Relaxed structures from a DFT study of gaseous Zr(NMe2); name: (dimethylamido)zirconium

They can include metastable forms and fragments. An ion may have rearranged or come apart. Learned potentials proposed many of the starting structures.

The neutral form of Zr(NMe2) (2 C, 6 H, 1 N and 1 Zr atoms, doublet), relaxed in ωB97X-D3(BJ):
10
pbc="F F F"
Zr 1.479 -1.813 0.979
C 0.442 0.059 -1.155
N 0.328 -0.401 0.217
C -0.71 0.27 0.977
H -0.493 -0.106 -1.705
H 0.682 1.129 -1.192
H 1.238 -0.483 -1.674
H -0.518 1.349 1.037
H -0.75 -0.122 1.998
H -1.696 0.118 0.519

The cation of Zr(NMe2) (2 C, 6 H, 1 N and 1 Zr atoms, charge +1, triplet), relaxed in ωB97X-D3(BJ):
10
pbc="F F F"
Zr 1.28 -1.941 0.651
C -0.435 0.757 1.017
N 0.244 -0.352 0.366
C 0.183 -0.371 -1.096
H -1.501 0.748 0.769
H -0.004 1.709 0.693
H -0.324 0.668 2.098
H 0.73 -1.257 -1.501
H -0.843 -0.464 -1.461
H 0.668 0.503 -1.537

The anion of Zr(NMe2) (2 C, 6 H, 1 N and 1 Zr atoms, charge -1, triplet), relaxed in ωB97X-D3(BJ):
10
pbc="F F F"
Zr 1.54 -1.919 0.984
C 0.417 0.073 -1.14
N 0.33 -0.415 0.212
C -0.691 0.268 0.965
H -0.528 -0.063 -1.698
H 0.663 1.15 -1.184
H 1.201 -0.467 -1.685
H -0.504 1.356 1.036
H -0.731 -0.125 1.988
H -1.696 0.143 0.521
